Relaxed structures from a DFT study of these cases:
- the reaction O-H* + Ru(PhEt)(Et-chd) → O-Ru(PhEt)(Et-chd·H)* (Ru(PhEt)(Et-chd) = (1-ethyl-1,4-cyclohexadiene)(ethylbenzene)ruthenium) at a full inhibitor layer of (dimethylamino)trimethylsilane (bound by SiMe3(NMe2) + H* → SiC3H9* + C2H7N; 0.7 per nm²) on methylated amorphous SiO2 (a model of SiOCH), with 2.8 Si-CH3 and 1.4 OH per nm²
- the reaction Ru(PhEt)(Et-chd) → Ru(PhEt)* + Et-chd (Ru(PhEt)(Et-chd) = (1-ethyl-1,4-cyclohexadiene)(ethylbenzene)ruthenium) at a full inhibitor layer of (dimethylamino)trimethylsilane (bound by SiMe3(NMe2) + H* → SiC3H9* + C2H7N; 0.7 per nm²) on methylated amorphous SiO2 (a model of SiOCH), with 2.8 Si-CH3 and 1.4 OH per nm²
- (1-ethyl-1,4-cyclohexadiene)(ethylbenzene)ruthenium adsorbed on a full inhibitor layer of (dimethylamino)trimethylsilane (bound by SiMe3(NMe2) + H* → SiC3H9* + C2H7N; 0.7 per nm²) on methylated amorphous SiO2 (a model of SiOCH), with 2.8 Si-CH3 and 1.4 OH per nm²

They can include metastable forms and reference structures, such as a clean host or a free molecule. Learned potentials proposed many of the starting structures, and made any amorphous part.

A slab (C23H50O56RuSi30), relaxed in r2SCAN+rVV10 with the first 34 atoms held:
160
Lattice="12.0481 0 0 -0.1842 12.0409 0 0 0 30" pbc="T T F"
H 6.495 8.504 6
H 1.397 2.37 6.221
H 5.891 4.253 6.189
H 11.44 11.547 6.235
O 0.269 11.591 6.618
O 0.771 2.226 6.933
O 8.161 3.645 7.092
H 10.633 4.226 7.212
Si 6.606 3.958 7.436
Si 6.571 8.685 7.449
Si 0.771 0.764 7.654
O 7.192 10.182 7.744
H 2.94 4.14 7.884
Si 9.444 3.98 8.027
O 5.941 2.668 8.148
O 7.549 7.546 8.092
O 5.076 8.57 8.086
O 2.237 0.405 8.21
O 6.488 5.182 8.481
O 9.145 0.083 8.704
O 11.695 0.874 8.784
O 9.067 5.368 8.81
O 3.884 10.753 8.875
O 9.703 2.679 8.951
Si 7.654 6.183 8.968
Si 7.948 10.878 9.001
Si 3.326 0.06 9.346
Si 10.2 1.178 9.301
Si 4.285 9.267 9.312
O 8.806 9.659 9.647
O 2.968 8.441 9.835
O 6.863 11.426 10.101
O 5.329 9.28 10.562
O 2.308 11.819 10.685
Si 3.026 4.286 9.319
O 3.082 5.883 9.443
O 4.479 1.155 9.665
Si 5.368 2.511 9.663
O 4.376 3.727 10
O 1.8 3.568 10.105
Si 2.868 7.011 10.544
O 7.324 6.38 10.55
O 6.544 2.662 10.777
O 10.365 1.103 10.902
O 1.397 6.744 11.173
Si 9.168 9.466 11.213
O 10.653 9.983 11.499
Si 1.326 3.292 11.632
O 11.758 3.276 11.567
O 4.112 7.053 11.599
O 9.072 3.201 11.743
O 8.998 7.941 11.656
Si 7.097 11.506 11.729
Si 10.468 2.371 11.913
Si 4.984 8.403 11.922
O 7.961 0.892 11.976
Si 7.633 2.468 11.96
Si 7.698 7.029 11.989
Si 1.948 0.269 12.11
O 8.144 10.347 12.104
O 1.949 1.898 12.205
O 0.265 11.79 12.293
O 6.41 7.924 12.507
O 1.809 4.552 12.563
Si 1.196 6.068 12.631
Si 11.402 10.569 12.796
O 5.904 11.384 12.834
O 4.054 9.286 12.916
O 8.077 6.042 13.2
O 11.745 5.981 13.226
O 2.627 11.562 13.249
O 10.703 1.835 13.415
O 0.198 9.316 13.371
O 7.149 2.832 13.465
O 1.929 7.156 13.602
H 5.431 5.861 13.885
O 10.399 11.221 13.896
H 9.985 8.303 14.042
Si 3.292 10.273 13.962
H 8.35 8.921 14.109
Si 1.092 8.364 14.328
Si 10.242 0.678 14.446
Si 5.83 11.466 14.499
O 8.648 0.839 14.636
C 9.058 8.278 14.617
Si 7.434 1.926 14.811
C 4.866 5.819 14.806
Si 8.54 6.502 14.752
H 4.305 7.9 14.78
Si 11.536 6.045 14.874
O 2.244 9.391 14.86
O 6.106 0.985 14.966
O 4.371 10.906 14.963
H 5.306 3.723 15.076
O 9.981 5.776 15.14
C 4.279 6.972 15.32
O 0.081 7.557 15.325
H 8.023 10.57 15.283
H 0.117 3.753 15.427
H 6.713 9.376 15.402
C 4.825 4.588 15.511
H 1.536 4.815 15.498
C 6.97 10.432 15.487
H 9.274 8.705 15.598
H 3.621 1.954 15.684
C 0.471 4.743 15.728
O 11.012 0.926 15.83
O 7.501 6.06 15.837
H 8.864 3.329 16.126
C 7.849 2.945 16.265
H 7.212 3.813 16.413
H 2.199 2.558 16.542
H 6.779 10.735 16.522
C 3.731 6.898 16.623
C 3.207 2.161 16.672
H 0.087 10.23 16.728
H 1.284 11.528 16.733
C 4.179 4.475 16.761
H 0.354 4.829 16.811
Ru 5.741 6.141 16.901
H 3.322 7.792 17.074
H 3.14 1.213 17.207
H 7.845 2.325 17.166
Si 11.261 0.324 17.349
C 3.631 5.652 17.319
C 0.415 11.127 17.261
C 4.097 3.141 17.441
H 9.299 10.634 17.359
H 5.105 2.721 17.514
H 8.891 7.472 17.521
H 6.726 8.676 17.59
H 8.754 5.181 17.716
H 8.846 0.143 17.916
C 6.813 7.689 18.033
C 9.529 11.521 17.955
H 0.53 2.285 18.094
H 3.161 5.613 18.294
C 8.21 7.192 18.324
H 0.741 10.814 18.256
C 11.671 1.781 18.432
H 10.858 2.512 18.413
H 3.73 3.276 18.462
C 6.76 5.21 18.544
C 8.204 5.66 18.524
H 4.501 8.954 18.481
H 6.629 4.128 18.58
C 5.737 7.24 18.824
H 9.652 11.195 18.992
H 8.565 7.704 19.228
C 4.639 8.177 19.239
H 3.685 7.65 19.349
H 11.823 1.474 19.469
H 8.69 5.392 19.472
C 6.012 5.986 19.619
H 5.072 5.504 19.904
H 6.59 6.158 20.545
H 5.94 9.38 20.495
C 4.998 8.834 20.575
H 4.222 9.536 20.883
H 5.109 8.088 21.364

A slab (C7H28O56Si30), relaxed in r2SCAN+rVV10 with the first 34 atoms held:
121
Lattice="12.0481 0 0 -0.1842 12.0409 0 0 0 27.5" pbc="T T F"
H 6.495 8.504 6
H 1.397 2.37 6.221
H 5.891 4.253 6.189
H 11.44 11.547 6.235
O 0.269 11.591 6.618
O 0.771 2.226 6.933
O 8.161 3.645 7.092
H 10.633 4.226 7.212
Si 6.606 3.958 7.436
Si 6.571 8.685 7.449
Si 0.771 0.764 7.654
O 7.192 10.182 7.743
H 2.94 4.14 7.884
Si 9.444 3.98 8.027
O 5.941 2.668 8.148
O 7.549 7.546 8.092
O 5.076 8.57 8.086
O 2.237 0.405 8.21
O 6.488 5.182 8.481
O 9.145 0.083 8.704
O 11.695 0.874 8.784
O 9.067 5.368 8.81
O 3.884 10.753 8.875
O 9.703 2.679 8.951
Si 7.654 6.183 8.968
Si 7.948 10.878 9
Si 3.326 0.06 9.347
Si 10.2 1.178 9.301
Si 4.285 9.267 9.312
O 8.806 9.659 9.647
O 2.968 8.441 9.835
O 6.863 11.426 10.101
O 5.329 9.28 10.562
O 2.308 11.819 10.685
Si 3.027 4.285 9.32
O 3.05 5.882 9.445
O 4.474 1.16 9.662
Si 5.366 2.512 9.662
O 4.387 3.74 9.993
O 1.815 3.552 10.109
O 7.319 6.386 10.541
Si 2.863 7.012 10.55
O 6.544 2.643 10.772
O 10.346 1.097 10.904
O 1.397 6.759 11.202
Si 9.188 9.486 11.212
O 11.76 3.27 11.532
O 10.664 10.006 11.534
Si 1.329 3.283 11.633
O 4.125 7.038 11.581
O 9.011 7.956 11.643
O 9.059 3.202 11.711
Si 7.09 11.5 11.73
Si 10.461 2.385 11.892
Si 4.984 8.393 11.923
Si 7.622 2.477 11.968
Si 7.701 7.056 11.954
Si 1.967 0.258 12.127
O 7.921 0.893 12.053
O 8.159 10.359 12.097
O 1.958 1.892 12.212
O 0.277 11.804 12.344
O 6.422 7.926 12.501
O 1.793 4.55 12.567
Si 1.19 6.069 12.655
O 5.891 11.308 12.81
O 4.042 9.236 12.928
Si 11.371 10.618 12.85
O 8.122 6.056 13.151
O 2.657 11.531 13.245
O 11.739 5.964 13.264
O 10.689 1.899 13.405
O 7.15 2.917 13.455
O 0.138 9.36 13.471
O 1.906 7.162 13.635
O 10.324 11.315 13.891
Si 3.312 10.238 13.977
H 10.077 8.421 14.09
H 8.415 8.995 14.082
Si 1.074 8.377 14.368
Si 10.237 0.784 14.48
Si 5.843 11.447 14.473
Si 8.617 6.584 14.636
C 9.114 8.345 14.593
O 6.076 0.984 14.844
O 8.675 1.069 14.801
Si 7.333 2.016 14.822
Si 11.539 6.04 14.911
O 2.244 9.387 14.88
O 4.411 10.856 14.964
O 9.957 5.806 15.166
H 8.094 10.682 15.243
H 6.671 5.783 15.357
O 0.069 7.546 15.357
H 0.081 3.74 15.491
H 6.834 9.453 15.485
C 7.052 10.52 15.492
H 1.498 4.796 15.618
H 9.25 8.71 15.613
O 7.41 6.294 15.69
O 11.124 0.995 15.795
C 0.424 4.73 15.799
C 7.333 3.07 16.319
H 8.15 3.793 16.321
H 6.394 3.616 16.426
H 0.619 10.536 16.516
H 6.881 10.877 16.512
H 10.965 10.07 16.605
H 0.26 4.825 16.875
C 11.753 10.637 17.107
H 1.714 1.317 17.244
H 7.441 2.43 17.197
Si 11.481 0.389 17.293
H 9.116 0.065 17.942
C 0.87 1.376 17.935
H 0.608 2.43 18.051
H -0.11 10.165 18.075
C 9.972 0.596 18.366
H 9.702 1.651 18.456
H 1.206 1.005 18.905
H 10.138 0.208 19.373

A slab (C15H38O56RuSi30), relaxed in r2SCAN+rVV10 with the first 34 atoms held:
140
Lattice="12.0481 0 0 -0.1842 12.0409 0 0 0 30" pbc="T T F"
H 6.495 8.504 6
H 1.397 2.37 6.221
H 5.891 4.253 6.189
H 11.44 11.547 6.235
O 0.269 11.591 6.618
O 0.771 2.226 6.933
O 8.161 3.645 7.092
H 10.633 4.226 7.212
Si 6.606 3.958 7.436
Si 6.571 8.685 7.449
Si 0.771 0.764 7.654
O 7.192 10.182 7.744
H 2.94 4.14 7.884
Si 9.444 3.98 8.027
O 5.941 2.668 8.148
O 7.549 7.546 8.092
O 5.076 8.57 8.086
O 2.237 0.405 8.21
O 6.488 5.182 8.481
O 9.145 0.083 8.704
O 11.695 0.874 8.784
O 9.067 5.368 8.81
O 3.884 10.753 8.875
O 9.703 2.679 8.951
Si 7.654 6.183 8.968
Si 7.948 10.878 9.001
Si 3.326 0.06 9.346
Si 10.2 1.178 9.301
Si 4.285 9.267 9.312
O 8.806 9.659 9.647
O 2.968 8.441 9.835
O 6.863 11.426 10.101
O 5.329 9.28 10.562
O 2.308 11.819 10.685
Si 3.022 4.28 9.321
O 3.036 5.877 9.448
O 4.475 1.161 9.664
Si 5.368 2.515 9.666
O 4.386 3.743 9.992
O 1.814 3.536 10.108
O 7.304 6.395 10.532
Si 2.86 7.012 10.549
O 6.538 2.657 10.789
O 10.345 1.092 10.903
O 1.397 6.762 11.21
Si 9.191 9.491 11.21
O 11.76 3.26 11.54
O 10.672 9.993 11.533
Si 1.329 3.27 11.634
O 4.127 7.037 11.575
O 9.01 7.96 11.64
O 9.063 3.198 11.723
Si 7.089 11.502 11.734
Si 10.462 2.372 11.902
Si 7.696 7.066 11.935
Si 4.981 8.392 11.923
O 7.916 0.897 12.042
Si 7.622 2.481 11.983
Si 1.971 0.248 12.13
O 8.166 10.364 12.099
O 1.954 1.881 12.219
O 0.287 11.778 12.348
O 6.422 7.925 12.503
O 1.8 4.54 12.56
Si 1.197 6.058 12.656
O 5.901 11.311 12.827
O 4.045 9.229 12.936
Si 11.385 10.59 12.853
O 8.132 6.039 13.104
O 2.663 11.52 13.245
O 11.745 5.95 13.266
O 10.697 1.866 13.406
O 7.17 2.913 13.483
O 0.139 9.319 13.469
O 1.92 7.138 13.646
O 10.35 11.28 13.904
Si 3.313 10.229 13.987
H 10.06 8.407 14.133
H 8.392 8.963 14.122
Si 1.083 8.351 14.375
Si 10.246 0.749 14.486
Si 5.848 11.45 14.493
Si 8.638 6.542 14.581
C 9.093 8.307 14.624
O 8.673 1.003 14.754
Si 7.371 1.992 14.84
O 6.089 0.989 14.87
Si 11.563 5.998 14.917
O 2.242 9.375 14.883
O 4.41 10.857 14.97
O 9.96 5.737 15.128
H 6.723 5.6 15.233
H 8.087 10.654 15.285
H 0.079 3.695 15.439
O 0.072 7.512 15.36
H 6.803 9.445 15.523
C 7.04 10.509 15.522
H 1.516 4.734 15.564
O 7.44 6.11 15.624
H 2.036 0.437 15.707
H 9.217 8.633 15.659
O 11.076 0.983 15.822
C 0.445 4.671 15.769
H 11.789 10.154 16.271
C 7.522 2.996 16.375
H 8.613 3.345 16.459
H 6.791 3.801 16.468
H 6.869 10.874 16.54
H 1.87 1.957 16.586
C 1.734 0.875 16.662
H 0.292 4.735 16.847
Si 12.019 0.452 17.075
H 7.366 2.331 17.228
C 11.589 10.653 17.222
Ru 8.819 5.097 17.257
H 2.425 0.504 17.422
H 10.56 10.417 17.505
H 10.403 7.383 17.832
H 0.2 10.21 17.973
H 8.618 9.301 18.184
C 9.679 6.71 18.296
H 11.433 2.431 18.412
C 11.43 1.352 18.588
H 10.405 1.065 18.834
H 11.237 5.171 18.772
C 10.184 5.433 18.774
C 8.523 7.335 18.977
C 7.826 5.048 19.1
C 9.179 4.53 19.207
C 8.477 8.818 19.162
H 7.016 4.345 19.289
C 7.577 6.47 19.391
H 0.006 1.144 19.459
H 9.407 3.518 19.525
H 7.485 9.114 19.514
H 10.544 9.017 19.805
H 6.682 6.792 19.916
C 9.55 9.331 20.126
H 9.543 10.422 20.186
H 9.384 8.931 21.128
